Relaxed structures from a DFT study of Mo on an inner site of N in free-standing monolayer MoSi2N4

They can include metastable forms and reference structures, such as a clean host or a free molecule. Learned potentials proposed many of the starting structures, and made any amorphous part.

A slab (Mo37N143Si72, charge -2, net moment 3 μB), relaxed in rev-vdW-DF2:
252
Lattice="17.4158 0 0 -8.7079 15.0825 0 0 0 23" pbc="T T F"
N 1.454 0.836 7.418
N 4.361 0.834 7.411
N 7.259 0.837 7.423
N 10.157 0.837 7.423
N 13.055 0.834 7.411
N 15.962 0.836 7.418
N 0 3.355 7.418
N 2.903 3.352 7.427
N 5.805 3.351 7.426
N 8.708 3.351 7.426
N 11.611 3.351 7.426
N 14.514 3.352 7.427
N -1.451 5.873 7.411
N 1.451 5.873 7.411
N 4.353 5.865 7.426
N 7.256 5.865 7.426
N 10.16 5.865 7.426
N 13.063 5.866 7.426
N -2.902 8.382 7.423
N 0 8.384 7.421
N 2.902 8.382 7.423
N 5.805 8.379 7.426
N 8.708 8.38 7.426
N 11.611 8.379 7.426
N -4.352 10.892 7.423
N -1.45 10.894 7.422
N 1.45 10.894 7.422
N 4.352 10.892 7.423
N 7.256 10.893 7.426
N 10.16 10.893 7.426
N -5.799 13.403 7.411
N -2.898 13.404 7.421
N 0 13.406 7.422
N 2.898 13.404 7.421
N 5.799 13.403 7.411
N 8.708 13.407 7.427
Si 0 1.676 7.949
Si 2.903 1.671 7.942
Si 5.803 1.673 7.937
Si 8.708 1.674 7.938
Si 11.613 1.673 7.937
Si 14.513 1.671 7.942
Si -1.447 4.193 7.942
Si 1.447 4.193 7.942
Si 4.349 4.187 7.943
Si 7.255 4.188 7.939
Si 10.161 4.188 7.94
Si 13.067 4.187 7.943
Si -2.899 6.703 7.937
Si 0 6.704 7.934
Si 2.899 6.703 7.936
Si 5.803 6.702 7.939
Si 8.708 6.703 7.939
Si 11.613 6.702 7.94
Si -4.353 9.218 7.938
Si -1.451 9.218 7.937
Si 1.451 9.218 7.937
Si 4.353 9.218 7.938
Si 7.256 9.22 7.94
Si 10.16 9.22 7.94
Si -5.804 11.735 7.937
Si -2.902 11.731 7.937
Si 0 11.731 7.936
Si 2.902 11.731 7.936
Si 5.804 11.734 7.937
Si 8.708 11.737 7.943
Si -7.252 14.247 7.942
Si -4.353 14.244 7.934
Si -1.451 14.244 7.937
Si 1.451 14.244 7.936
Si 4.353 14.244 7.934
Si 7.252 14.247 7.942
N 2.933 1.647 9.668
N 14.483 1.646 9.668
N 0 1.676 9.674
N 5.811 1.672 9.675
N 8.708 1.674 9.677
N 11.605 1.672 9.675
N -1.441 4.231 9.668
N 1.441 4.231 9.668
N 4.353 4.189 9.68
N 7.256 4.189 9.678
N 10.159 4.189 9.678
N 13.062 4.189 9.68
N -2.902 6.71 9.675
N 0 6.717 9.673
N 2.902 6.71 9.675
N 5.805 6.704 9.678
N 8.708 6.703 9.677
N 11.611 6.704 9.678
N -4.352 9.218 9.677
N -1.45 9.222 9.676
N 1.451 9.222 9.676
N 4.352 9.218 9.676
N 7.256 9.218 9.678
N 10.16 9.218 9.678
N -5.799 11.728 9.675
N -2.898 11.729 9.676
N 0 11.731 9.676
N 2.898 11.729 9.676
N 5.799 11.728 9.675
N 8.708 11.732 9.68
N -7.216 14.233 9.668
N -4.342 14.238 9.673
N -1.448 14.242 9.676
N 1.448 14.242 9.676
N 4.342 14.238 9.673
N 7.216 14.233 9.668
Mo 1.467 2.523 10.891
Mo 4.359 2.507 10.923
Mo 7.258 2.512 10.923
Mo 10.158 2.512 10.923
Mo 13.057 2.507 10.924
Mo 15.949 2.522 10.89
Mo -2.899 5.035 10.924
Mo 0 5.041 10.924
Mo 2.899 5.035 10.923
Mo 5.803 5.026 10.924
Mo 8.708 5.027 10.923
Mo 11.613 5.026 10.924
Mo -4.353 7.543 10.923
Mo -1.451 7.548 10.923
Mo 1.451 7.548 10.923
Mo 4.353 7.543 10.923
Mo 7.256 7.542 10.923
Mo 10.16 7.542 10.923
Mo -5.803 10.055 10.923
Mo -2.901 10.056 10.924
Mo 0 10.058 10.924
Mo 2.901 10.056 10.924
Mo 5.803 10.055 10.923
Mo 8.708 10.057 10.924
Mo -7.248 12.568 10.924
Mo -4.348 12.566 10.923
Mo -1.449 12.568 10.924
Mo 1.449 12.567 10.924
Mo 4.348 12.566 10.923
Mo 7.248 12.568 10.924
Mo -5.793 15.076 10.924
Mo -2.897 15.079 10.923
Mo 0 15.08 10.924
Mo 2.897 15.079 10.923
Mo 5.793 15.075 10.924
Mo 8.708 15.065 10.89
N 2.899 1.664 12.177
N 5.812 1.672 12.17
N 8.708 1.674 12.169
N 11.604 1.672 12.17
N 14.517 1.664 12.177
N -1.439 4.192 12.177
N 1.439 4.192 12.177
N 4.352 4.188 12.169
N 7.257 4.189 12.168
N 10.159 4.189 12.168
N 13.064 4.188 12.17
N -2.903 6.711 12.17
N 0 6.714 12.171
N 2.903 6.711 12.17
N 5.805 6.704 12.168
N 8.708 6.703 12.168
N 11.611 6.704 12.168
N -4.352 9.218 12.17
N -1.451 9.221 12.172
N 1.451 9.221 12.171
N 4.353 9.218 12.17
N 7.256 9.217 12.168
N 10.16 9.217 12.168
N -5.799 11.727 12.17
N -2.899 11.729 12.172
N 0 11.731 12.172
N 2.899 11.729 12.171
N 5.799 11.727 12.17
N 8.708 11.734 12.169
N -4.345 14.239 12.171
N -1.448 14.242 12.171
N 1.448 14.242 12.171
N 4.344 14.239 12.171
N -7.249 14.254 12.177
N 7.248 14.254 12.177
Mo -0.002 1.675 12.929
Si 2.877 1.676 13.918
Si 5.801 1.673 13.909
Si 8.708 1.674 13.91
Si 11.615 1.673 13.909
Si 14.538 1.676 13.919
Si -1.439 4.167 13.919
Si 1.439 4.168 13.919
Si 4.348 4.186 13.909
Si 7.254 4.188 13.908
Si 10.161 4.188 13.908
Si 13.068 4.186 13.909
Si -2.898 6.701 13.909
Si 0 6.694 13.913
Si 2.898 6.701 13.909
Si 5.802 6.702 13.908
Si 8.708 6.703 13.908
Si 11.613 6.702 13.908
Si -4.352 9.218 13.91
Si -1.45 9.215 13.912
Si 1.45 9.215 13.912
Si 4.352 9.218 13.91
Si 7.256 9.22 13.908
Si 10.16 9.22 13.908
Si -5.805 11.736 13.909
Si -2.904 11.733 13.912
Si 0 11.731 13.913
Si 2.903 11.733 13.912
Si 5.805 11.736 13.909
Si 8.708 11.738 13.909
Si -4.362 14.249 13.913
Si -1.453 14.245 13.912
Si 1.453 14.245 13.912
Si 4.362 14.249 13.913
Si -7.269 14.267 13.918
Si 7.269 14.266 13.919
N 4.357 0.841 14.422
N 7.258 0.838 14.423
N 10.158 0.838 14.422
N 13.058 0.841 14.422
N 2.906 3.354 14.438
N 5.806 3.352 14.42
N 8.708 3.352 14.419
N 11.61 3.352 14.419
N 14.51 3.353 14.438
N -1.455 5.867 14.422
N 1.456 5.867 14.422
N 4.354 5.866 14.42
N 7.257 5.865 14.419
N 10.159 5.865 14.419
N 13.061 5.866 14.419
N -2.903 8.381 14.422
N 0 8.379 14.424
N 2.903 8.381 14.422
N 5.805 8.379 14.419
N 8.708 8.379 14.419
N 11.61 8.379 14.419
N -4.353 10.892 14.422
N -1.451 10.893 14.424
N 1.451 10.893 14.424
N 4.353 10.892 14.422
N 7.256 10.892 14.419
N 10.16 10.892 14.42
N -5.806 13.402 14.422
N -2.903 13.407 14.424
N 0 13.406 14.424
N 2.903 13.407 14.424
N 5.806 13.402 14.422
N 8.708 13.403 14.438
N 1.464 0.831 14.519
N 15.951 0.831 14.522
N 0 3.366 14.521
Si 0.001 1.676 15.589
